Relaxed surfaces of Hf9N10H2 (P-1)

Miller indices refer to the conventional cell with roughly a = 5.5 Å, b = 5.5 Å, c = 8.5 Å, alpha = 102.6°, beta = 70.9°, gamma = 80.4°. A slab's termination, or an adsorbate's site, needn't be the most stable one. Unless it was free, the lattice is the bulk crystal's, which may come from another functional.

A (112) slab with Hf2N2H2 beyond the crystal's formula (10 H, 38 Hf and 42 N atoms), relaxed in r2SCAN:
90
Lattice="7.1863 0 0 -3.6053 11.0602 0 0 0 31.3132" pbc="T T F"
H 3.365 9.232 9.24
Hf 2.807 7.245 9.598
H 0.938 8.153 9.636
N 4.704 6.655 9.683
N 2.23 5.268 9.993
N 3.521 2.558 10.219
Hf 4.369 4.618 10.162
N -0.801 3.795 10.339
Hf 1.435 3.312 10.429
N 0.704 1.166 10.797
Hf 5.617 1.865 10.846
N 1.446 10.76 10.968
Hf 2.922 0.554 11.114
Hf 3.577 10.189 11.08
N -1.415 9.49 11.385
Hf 0.693 8.802 11.513
Hf -2.029 7.333 11.585
N 2.854 7.968 11.602
H 4.222 1.519 12.039
N 0.01 6.632 12.005
N 4.46 5.274 12.13
Hf 2.119 5.824 12.142
N 1.294 3.695 12.437
Hf -0.741 4.491 12.399
N 5.914 2.35 12.923
Hf 0.763 1.619 13.055
N 3.512 10.617 13.186
Hf 5.009 0.285 13.325
N 2.742 0.754 13.256
H 2.921 4.675 13.426
N 0.711 9.187 13.718
Hf -1.587 9.835 13.715
N -2.135 7.617 13.89
Hf 2.903 8.477 13.906
Hf -0.008 7.057 14.166
Hf 4.263 5.604 14.413
N 2.107 6.515 14.426
N -0.739 4.933 14.64
Hf 1.541 4.285 14.657
H -2.98 9.45 14.883
N 0.839 2.287 15.113
Hf 5.792 2.753 15.066
N 3.672 3.458 15.056
Hf 2.807 1.411 15.354
N 4.884 0.696 15.453
N -1.303 10.364 15.86
Hf 0.774 9.649 15.96
Hf -2.211 8.307 16.248
N 2.742 8.774 16.2
N -0.091 7.602 16.257
H 6.561 1.61 16.43
N 4.32 6.127 16.674
Hf 2.04 6.776 16.656
N 1.474 4.546 16.887
Hf -0.682 5.456 16.9
Hf 3.589 4.003 17.147
Hf 0.678 2.583 17.407
N 5.716 3.443 17.424
Hf 5.168 1.225 17.598
N 2.87 1.873 17.595
H 0.66 6.385 17.887
Hf -1.428 10.775 17.989
N 0.069 0.444 18.127
N 0.839 10.307 18.057
Hf 2.818 9.442 18.258
N -2.333 8.71 18.39
Hf 4.322 6.569 18.915
N 2.287 7.366 18.877
Hf 1.462 5.237 19.171
N -0.879 5.787 19.184
N 3.571 4.428 19.308
H -0.641 9.541 19.275
N 0.727 3.093 19.711
Hf 5.61 3.727 19.728
Hf 2.888 2.259 19.8
N 4.997 1.571 19.928
Hf 0.004 0.871 20.234
Hf 0.659 10.507 20.2
N 2.135 0.3 20.346
Hf -2.036 9.195 20.468
N 2.877 9.894 20.516
Hf 2.147 7.748 20.884
N 4.383 7.265 20.974
N 0.06 8.502 21.094
Hf -0.788 6.442 21.151
N 1.351 5.792 21.32
N -1.123 4.405 21.63
H 2.643 2.907 21.678
Hf 0.774 3.815 21.716
H 0.217 1.828 22.073

A (112) slab with Hf7N6H2 beyond the crystal's formula (8 H, 34 Hf and 36 N atoms), relaxed in r2SCAN:
78
Lattice="7.1863 0 0 -3.6053 11.0602 0 0 0 28.3633" pbc="T T F"
H 5.796 1.98 8.735
N 2.988 0.608 8.822
H 3.612 10.083 8.773
Hf 4.907 0.161 9.01
N 0.709 9.131 9.275
Hf -1.383 9.8 9.328
N -2.19 7.71 9.594
Hf 2.836 8.369 9.659
Hf -0.028 7.083 9.803
N 2.167 6.368 9.92
N -0.749 4.958 10.248
Hf 4.336 5.691 10.214
N 3.561 3.585 10.452
Hf 1.443 4.38 10.45
Hf 5.864 2.796 10.614
Hf 2.727 1.534 10.716
N 0.827 2.386 10.651
N 4.856 0.689 10.957
N -1.395 10.296 11.341
Hf 0.768 9.638 11.556
N 2.837 8.799 11.703
N -0.058 7.591 11.77
H 6.531 1.616 11.912
Hf -2.176 8.26 11.889
N 4.319 6.116 12.285
Hf 2.022 6.805 12.302
N 1.488 4.592 12.538
Hf -0.669 5.46 12.563
Hf 3.655 3.942 12.701
Hf 0.659 2.544 12.961
N 5.755 3.446 12.956
Hf 5.122 1.23 13.111
N 2.845 1.866 13.092
H 0.628 6.466 13.476
Hf -1.419 10.79 13.507
N 0.081 0.427 13.573
N 0.826 10.308 13.6
Hf 2.809 9.434 13.843
N -2.328 8.709 13.969
N 2.33 7.297 14.394
Hf 4.38 6.572 14.52
N 3.526 4.519 14.79
N -0.824 5.698 14.763
Hf 1.421 5.216 14.857
H -0.626 9.54 14.888
N 0.762 3.079 15.271
Hf 5.672 3.716 15.252
N 5.039 1.5 15.407
Hf 2.948 2.401 15.402
Hf -0.047 1.004 15.662
N 2.12 0.354 15.826
Hf 0.671 10.546 15.8
Hf -2.02 9.201 16.061
N 2.869 9.89 16.078
H 4.262 3.33 16.451
Hf 2.178 7.746 16.474
N 0.06 8.415 16.593
N 4.351 7.207 16.66
Hf -0.766 6.367 16.807
N 1.397 5.71 17.023
N -1.248 4.257 17.406
Hf 0.88 3.412 17.647
Hf 4.93 2.15 17.75
N 2.78 2.559 17.713
Hf 2.165 0.566 17.913
N 0.046 1.36 17.911
Hf 2.852 10.315 18.149
N 0.751 11.048 18.115
N -2.165 9.638 18.444
Hf 0.03 8.923 18.56
Hf 4.352 7.637 18.704
N 2.192 8.296 18.769
Hf 1.385 6.206 19.035
N -0.707 6.874 19.088
Hf -1.299 4.785 19.353
N 0.62 4.338 19.541
H 4.997 2.966 19.628
H 3.576 5.923 19.59

A (112) slab (8 H, 36 Hf and 40 N atoms), relaxed in r2SCAN:
84
Lattice="7.1863 0 0 -3.6053 11.0602 0 0 0 26.4154" pbc="T T F"
H 1.392 3.453 7.379
N 5.927 2.019 7.626
Hf 0.717 1.451 7.692
N 3.576 10.476 7.77
N 2.83 0.674 7.852
Hf 5.009 0.199 7.972
N -2.086 7.622 8.446
N 0.735 9.128 8.372
Hf -1.534 9.815 8.381
Hf 2.925 8.494 8.665
Hf -0.012 7.068 8.792
N 2.182 6.394 8.9
Hf 4.343 5.714 9.2
Hf 1.5 4.33 9.274
N -0.714 4.963 9.253
Hf 5.799 2.857 9.478
N 3.633 3.58 9.517
N 0.878 2.236 9.596
H -2.923 9.418 9.557
Hf 2.865 1.463 9.883
N 4.875 0.632 9.974
N -1.277 10.346 10.453
Hf 0.768 9.627 10.612
N -0.065 7.563 10.771
N 2.736 8.741 10.802
H 6.511 1.696 10.892
Hf -2.192 8.287 10.886
N 4.322 6.118 11.283
Hf 2.031 6.765 11.307
N 1.486 4.553 11.466
Hf -0.667 5.414 11.54
Hf 3.605 3.972 11.734
Hf 0.668 2.544 11.948
N 5.701 3.446 12.016
Hf 5.175 1.231 12.158
N 2.875 1.877 12.162
H 0.634 6.392 12.474
N 0.083 0.417 12.576
N 0.844 10.311 12.63
Hf -1.403 10.804 12.578
Hf 2.814 9.419 12.895
N -2.308 8.71 12.994
N 2.31 7.296 13.421
Hf 4.374 6.587 13.521
N 3.524 4.529 13.839
Hf 1.405 5.202 13.837
N -0.842 5.695 13.785
H -0.632 9.614 13.941
N 0.733 3.068 14.253
Hf 5.618 3.715 14.257
N 5.093 1.5 14.4
Hf 2.94 2.402 14.468
Hf 0.002 0.974 14.681
N 2.121 0.393 14.949
Hf 0.669 10.592 14.875
Hf -2.029 9.241 15.109
N 2.867 9.888 15.132
H 4.283 3.25 15.523
Hf 2.194 7.719 15.53
N 4.452 7.265 15.613
N 0.067 8.443 15.645
Hf -0.766 6.379 15.804
N 1.279 5.66 15.962
N -1.268 4.314 16.442
Hf 0.743 3.483 16.533
N 2.729 2.71 16.819
N -0.025 1.366 16.898
Hf 4.995 2.089 16.938
H 2.925 6.588 16.858
Hf 2.107 0.616 17.142
Hf 2.845 10.292 17.215
N 0.716 11.043 17.163
N -2.18 9.611 17.516
Hf 0.015 8.938 17.624
Hf 4.263 7.512 17.75
Hf 1.536 6.191 18.034
N -0.733 6.878 18.043
N 2.089 8.384 17.969
Hf -1.402 4.747 18.444
N 0.777 4.272 18.564
N 3.612 5.53 18.645
Hf 2.89 3.494 18.724
N 4.866 2.927 18.789
H 2.216 1.493 19.036

A (112) slab with Hf9N10 beyond the crystal's formula (6 H, 36 Hf and 40 N atoms), relaxed in r2SCAN:
82
Lattice="7.1863 0 0 -3.6053 11.0602 0 0 0 26.4154" pbc="T T F"
H 1.374 3.444 7.402
N 5.935 1.992 7.631
Hf 0.72 1.447 7.741
N 2.83 0.687 7.862
N 3.615 10.434 7.924
Hf 4.99 0.196 8.004
N 0.707 9.121 8.334
Hf -1.496 9.823 8.39
N -2.166 7.726 8.648
Hf 2.874 8.494 8.661
Hf -0.014 7.067 8.809
N 2.169 6.389 8.914
N -0.737 4.964 9.247
Hf 4.325 5.708 9.221
Hf 1.489 4.334 9.282
Hf 5.782 2.863 9.487
N 3.617 3.578 9.512
N 0.87 2.245 9.626
Hf 2.867 1.483 9.903
N 4.851 0.613 9.988
N -1.37 10.272 10.422
Hf 0.766 9.619 10.612
N 2.84 8.79 10.727
N -0.044 7.567 10.769
H 6.487 1.695 10.885
Hf -2.177 8.252 10.946
N 4.32 6.11 11.292
Hf 2.046 6.77 11.303
N 1.482 4.566 11.479
Hf -0.663 5.431 11.563
Hf 3.62 3.962 11.74
Hf 0.659 2.545 11.953
N 5.722 3.457 12.021
Hf 5.158 1.233 12.149
N 2.86 1.876 12.17
H 0.641 6.425 12.472
N 0.081 0.427 12.575
N 0.826 10.307 12.634
Hf -1.413 10.785 12.57
Hf 2.811 9.432 12.869
N -2.315 8.704 13.022
N 2.317 7.302 13.393
Hf 4.377 6.574 13.546
N 3.527 4.519 13.84
Hf 1.416 5.221 13.846
N -0.824 5.699 13.781
H -0.639 9.581 13.944
N 0.748 3.069 14.245
Hf 5.636 3.712 14.266
N 5.072 1.489 14.395
Hf 2.948 2.4 14.462
Hf -0.013 0.983 14.676
N 2.125 0.38 14.936
Hf 0.666 10.575 14.852
Hf -2.044 9.236 15.112
N 2.869 9.896 15.124
H 4.307 3.251 15.531
Hf 2.179 7.754 15.47
N 0.046 8.439 15.646
N 4.348 7.216 15.688
Hf -0.764 6.387 15.803
N 1.372 5.734 15.994
N -1.243 4.333 16.427
Hf 0.741 3.463 16.513
N 2.737 2.701 16.79
N -0.01 1.367 16.903
Hf 5.011 2.083 16.928
Hf 2.118 0.611 17.134
Hf 2.863 10.298 17.195
N 0.739 11.042 17.168
N -2.167 9.617 17.501
Hf 0.016 8.939 17.607
Hf 4.315 7.512 17.754
N 2.168 8.28 17.767
Hf 1.498 6.183 18.025
N -0.705 6.885 18.081
Hf -1.383 4.75 18.412
N 3.574 5.572 18.492
N 0.777 4.259 18.554
Hf 2.887 3.499 18.674
N 4.858 2.954 18.785
H 2.233 1.501 19.013
